Relaxed crystal structures

Gd3TlN (Pm-3m), relaxed in r2SCAN:
{"group": "Pm-3m", "cell": {"a": 4.872}, "sites": [["Gd", "3c", 0, 0.5, 0.5], ["Tl", "1a", 0, 0, 0], ["N", "1b", 0.5, 0.5, 0.5]]}

CaGd2TlN (P4/mmm), relaxed in r2SCAN:
{"group": "P4/mmm", "cell": {"a": 4.87, "c": 4.869}, "sites": [["Gd", "2e", 0, 0.5, 0.5], ["Ca", "1c", 0.5, 0.5, 0], ["Tl", "1a", 0, 0, 0], ["N", "1d", 0.5, 0.5, 0.5]]}

SrGd2TlN (P4/mmm), relaxed in r2SCAN:
{"group": "P4/mmm", "cell": {"a": 4.897, "c": 5.161}, "sites": [["Gd", "2e", 0, 0.5, 0.5], ["Sr", "1c", 0.5, 0.5, 0], ["Tl", "1a", 0, 0, 0], ["N", "1d", 0.5, 0.5, 0.5]]}

Gd2YbTlN (P4/mmm), relaxed in r2SCAN:
{"group": "P4/mmm", "cell": {"a": 4.869, "c": 4.798}, "sites": [["Gd", "2e", 0, 0.5, 0.5], ["Yb", "1c", 0.5, 0.5, 0], ["Tl", "1a", 0, 0, 0], ["N", "1d", 0.5, 0.5, 0.5]]}

CaGd2TlN (Imma), relaxed in r2SCAN:
{"group": "Imma", "cell": {"a": 9.757, "b": 6.902, "c": 6.897}, "sites": [["Ca", "4a", 0, 0, 0], ["Gd", "4b", 0, 0, 0.5], ["Gd", "4c", 0.25, 0.25, 0.25], ["Tl", "4d", 0.25, 0.25, 0.75], ["N", "4e", 0, 0.25, 0.2618]]}

Gd6Tl2BN (Fm-3m), relaxed in r2SCAN:
{"group": "Fm-3m", "cell": {"a": 9.981}, "sites": [["Gd", "24e", 0.2466, 0, 0], ["Tl", "8c", 0.25, 0.25, 0.25], ["N", "4a", 0, 0, 0], ["B", "4b", 0.5, 0.5, 0.5]]}

LiGd5Tl2N2 (P4/mmm), relaxed in r2SCAN:
{"group": "P4/mmm", "cell": {"a": 4.841, "c": 9.388}, "sites": [["Li", "1c", 0.5, 0.5, 0], ["Gd", "1d", 0.5, 0.5, 0.5], ["Gd", "4i", 0, 0.5, 0.2272], ["Tl", "1a", 0, 0, 0], ["Tl", "1b", 0, 0, 0.5], ["N", "2h", 0.5, 0.5, 0.2492]]}

EuGd2TlN (P4/mmm), relaxed in r2SCAN:
{"group": "P4/mmm", "cell": {"a": 4.885, "c": 5.034}, "sites": [["Gd", "2e", 0, 0.5, 0.5], ["Eu", "1c", 0.5, 0.5, 0], ["Tl", "1a", 0, 0, 0], ["N", "1d", 0.5, 0.5, 0.5]]}

Gd3TlB4 (P-6m2), relaxed in r2SCAN:
{"group": "P-6m2", "cell": {"a": 3.349, "c": 13.296}, "sites": [["Gd", "1a", 0, 0, 0], ["Gd", "2g", 0, 0, 0.2893], ["B", "2h", "1/3", "2/3", 0.1498], ["B", "2i", "2/3", "1/3", 0.1499], ["Tl", "1d", "1/3", "2/3", 0.5]]}

CaGd2TlN (P4/mmm), relaxed in r2SCAN:
{"group": "P4/mmm", "cell": {"a": 4.866, "c": 9.793}, "sites": [["Ca", "2f", 0, 0.5, 0], ["Gd", "2e", 0, 0.5, 0.5], ["Gd", "2h", 0.5, 0.5, 0.2417], ["Tl", "2g", 0, 0, 0.2576], ["N", "1c", 0.5, 0.5, 0], ["N", "1d", 0.5, 0.5, 0.5]]}

Gd3Yb3Tl2N (R3m), relaxed in r2SCAN:
{"group": "R3m", "cell": {"a": 6.885, "c": 16.971}, "sites": [["Gd", "9b", 0.1639, -0.1639, 0.079], ["Yb", "9b", -0.1621, 0.1621, -0.0839], ["Tl", "3a", 0, 0, 0.2477], ["Tl", "3a", 0, 0, 0.7482], ["N", "3a", 0, 0, -0.0042]]}
